Relaxed structures: P63/mmc Mg(0001) on P42/mnm IrO2(110)

12 cells of Mg(0001) on 5 of IrO2(110), with [11-20] along [1-10]; the film is strained by +0.6% and −3.2% in the plane and +0.7% along its normal. The learned potential PET-MAD placed the film on the substrate, for up to three pairs of terminations. DFT then relaxed up to 6 Å on each side of the interface, with the rest of the substrate held and the rest of the film rigid, and the same atoms of each slab alone.

The interface (Ir40Mg60O80), relaxed in r2SCAN+rVV10:
180
Lattice="0 6.3217 0 -15.7942 0 0 0 0 38.4" pbc="T T F"
O -12.636 0.019 7.384
O -9.477 0.019 7.384
O -6.318 0.019 7.384
O -3.159 0.019 7.384
O 0 0.019 7.384
Ir -14.214 0.017 8.531
Ir -11.056 0.017 8.531
Ir -7.897 0.017 8.531
Ir -4.738 0.017 8.531
Ir -1.579 0.017 8.531
O -14.215 1.975 8.496
O -11.056 1.975 8.496
O -7.897 1.975 8.496
O -4.738 1.975 8.496
O -1.579 1.975 8.496
O -14.214 4.38 8.491
O -11.056 4.38 8.491
O -7.897 4.38 8.491
O -4.738 4.38 8.491
O -1.579 4.38 8.491
Ir -12.635 3.179 8.617
Ir -9.477 3.179 8.617
Ir -6.318 3.179 8.617
Ir -3.159 3.179 8.617
Ir 0 3.179 8.617
O -12.636 0.012 9.783
O -9.477 0.012 9.783
O -6.318 0.012 9.783
O -3.159 0.012 9.783
O -0.001 0.012 9.783
O -12.636 3.142 10.534
O -9.477 3.142 10.534
O -6.318 3.142 10.534
O -3.159 3.142 10.534
O -0.001 3.142 10.534
O -14.215 1.211 11.729
O -11.057 1.211 11.729
O -7.898 1.211 11.729
O -4.739 1.211 11.729
O -1.58 1.211 11.729
Ir -14.215 3.159 11.732
Ir -11.056 3.159 11.732
Ir -7.897 3.159 11.732
Ir -4.739 3.159 11.732
Ir -1.58 3.159 11.732
O -14.214 5.105 11.72
O -11.056 5.105 11.72
O -7.897 5.105 11.72
O -4.738 5.105 11.72
O -1.579 5.105 11.72
Ir -12.635 6.32 11.727
Ir -9.476 6.32 11.727
Ir -6.317 6.32 11.727
Ir -3.159 6.32 11.727
Ir 0 6.32 11.727
O -12.635 3.161 12.952
O -9.476 3.161 12.952
O -6.318 3.161 12.952
O -3.159 3.161 12.952
O 0 3.161 12.952
O -12.635 0 13.695
O -9.476 0 13.695
O -6.318 0 13.695
O -3.159 0 13.695
O 0 0 13.695
O -14.215 1.944 14.889
O -11.056 1.946 14.884
O -7.898 1.944 14.886
O -4.739 1.945 14.914
O -1.576 1.945 14.915
Ir -15.787 3.158 14.913
Ir -12.639 3.159 14.881
Ir -9.473 3.159 14.879
Ir -6.324 3.158 14.908
Ir -3.156 3.158 14.91
O -14.215 4.372 14.892
O -11.056 4.37 14.888
O -7.897 4.372 14.889
O -4.739 4.37 14.917
O -1.576 4.371 14.918
Ir -14.219 6.319 14.906
Ir -11.056 6.319 14.902
Ir -7.895 6.32 14.904
Ir -4.73 6.319 14.927
Ir -1.584 6.319 14.928
O -12.64 0 16.096
O -9.473 0 16.094
O -6.314 0 16.114
O -0.003 0 16.119
O -3.155 0.001 16.156
O -12.639 3.154 16.818
O -9.47 3.154 16.816
O -15.768 3.154 16.891
O -6.347 3.154 16.878
O -3.152 3.155 16.876
Ir -11.054 3.155 17.972
O -11.054 1.216 18.113
Ir -14.164 3.156 18.069
Ir -7.943 3.156 18.063
Ir -4.739 3.156 18.062
Ir -1.577 3.156 18.087
O -11.054 5.095 18.099
O -14.171 1.218 18.196
O -7.934 1.217 18.197
O -4.759 1.206 18.236
O -14.171 5.094 18.183
O -7.934 5.095 18.184
O -4.758 5.106 18.223
Ir -15.743 6.315 18.219
Ir -12.611 6.315 18.183
Ir -9.496 6.315 18.183
Ir -6.363 6.315 18.193
O -1.554 1.207 18.276
O -1.555 5.106 18.264
Ir -3.158 6.317 18.339
O -3.174 3.158 19.347
O -15.703 3.155 19.517
O -12.464 3.157 19.512
O -9.632 3.157 19.5
O -6.394 3.154 19.519
Mg -11.029 1.553 20.135
Mg -11.031 4.755 20.127
Mg -5.49 1.49 20.185
Mg -0.768 1.489 20.232
Mg -5.488 4.816 20.18
Mg -0.768 4.817 20.23
Mg -8.171 6.308 20.415
Mg -13.91 6.31 20.454
Mg -13.97 3.146 20.773
Mg -8.121 3.144 20.754
Mg -3.16 6.31 21.068
Mg -3.162 3.147 21.228
Mg -11.546 6.306 22.983
Mg -6.257 6.306 22.993
Mg -11.531 3.145 23.133
Mg -0.988 6.305 23.124
Mg -14.162 1.532 23.247
Mg -8.899 1.545 23.196
Mg -6.215 3.145 23.151
Mg -0.955 3.144 23.168
Mg -8.898 4.745 23.198
Mg -14.162 4.758 23.249
Mg -3.668 1.53 23.476
Mg -3.668 4.761 23.475
Mg -10.732 1.563 25.826
Mg -5.467 1.563 25.826
Mg -0.202 1.563 25.826
Mg -13.364 3.143 25.826
Mg -8.099 3.143 25.826
Mg -2.835 3.143 25.826
Mg -10.732 4.724 25.826
Mg -5.467 4.724 25.826
Mg -0.202 4.724 25.826
Mg -13.364 6.304 25.826
Mg -8.099 6.304 25.826
Mg -2.835 6.304 25.826
Mg -14.183 1.562 28.436
Mg -8.919 1.562 28.436
Mg -3.654 1.562 28.436
Mg -11.551 3.143 28.436
Mg -6.286 3.143 28.436
Mg -1.022 3.143 28.436
Mg -14.183 4.723 28.436
Mg -8.919 4.723 28.436
Mg -3.654 4.723 28.436
Mg -11.551 6.304 28.436
Mg -6.286 6.304 28.436
Mg -1.022 6.304 28.436
Mg -10.733 1.562 31.068
Mg -5.468 1.562 31.068
Mg -0.203 1.562 31.068
Mg -13.365 3.142 31.068
Mg -8.1 3.142 31.068
Mg -2.836 3.142 31.068
Mg -10.733 4.723 31.068
Mg -5.468 4.723 31.068
Mg -0.203 4.723 31.068
Mg -13.365 6.303 31.068
Mg -8.1 6.303 31.068
Mg -2.836 6.303 31.068

The strained slab of P63/mmc Mg(0001) alone (Mg60), relaxed in r2SCAN+rVV10:
60
Lattice="0 6.3217 0 -15.7942 0 0 0 0 24" pbc="T T F"
Mg -10.7 1.532 6.765
Mg -5.437 1.532 6.76
Mg -0.172 1.53 6.77
Mg -13.335 3.112 6.761
Mg -8.07 3.11 6.765
Mg -2.805 3.112 6.761
Mg -10.702 4.691 6.762
Mg -5.437 4.692 6.761
Mg -0.172 4.692 6.761
Mg -13.333 6.273 6.761
Mg -8.069 6.271 6.768
Mg -2.805 6.273 6.762
Mg -14.125 1.534 9.394
Mg -8.862 1.533 9.392
Mg -3.596 1.534 9.394
Mg -11.493 3.116 9.396
Mg -6.227 3.115 9.394
Mg -0.964 3.115 9.393
Mg -14.126 4.696 9.392
Mg -8.86 4.694 9.395
Mg -3.595 4.696 9.395
Mg -11.493 6.276 9.394
Mg -6.228 6.277 9.392
Mg -0.964 6.276 9.395
Mg -10.696 1.533 11.998
Mg -5.431 1.533 11.998
Mg -0.167 1.533 11.998
Mg -13.328 3.113 11.998
Mg -8.064 3.113 11.998
Mg -2.799 3.113 11.998
Mg -10.696 4.694 11.998
Mg -5.431 4.694 11.998
Mg -0.167 4.694 11.998
Mg -13.328 6.274 11.998
Mg -8.064 6.274 11.998
Mg -2.799 6.274 11.998
Mg -14.148 1.532 14.607
Mg -8.883 1.532 14.607
Mg -3.618 1.532 14.607
Mg -11.515 3.113 14.607
Mg -6.25 3.113 14.607
Mg -0.986 3.113 14.607
Mg -14.148 4.693 14.607
Mg -8.883 4.693 14.607
Mg -3.618 4.693 14.607
Mg -11.515 6.274 14.607
Mg -6.25 6.274 14.607
Mg -0.986 6.274 14.607
Mg -10.697 1.532 17.24
Mg -5.432 1.532 17.24
Mg -0.167 1.532 17.24
Mg -13.329 3.112 17.24
Mg -8.064 3.112 17.24
Mg -2.8 3.112 17.24
Mg -10.697 4.692 17.24
Mg -5.432 4.692 17.24
Mg -0.167 4.692 17.24
Mg -13.329 6.273 17.24
Mg -8.064 6.273 17.24
Mg -2.8 6.273 17.24
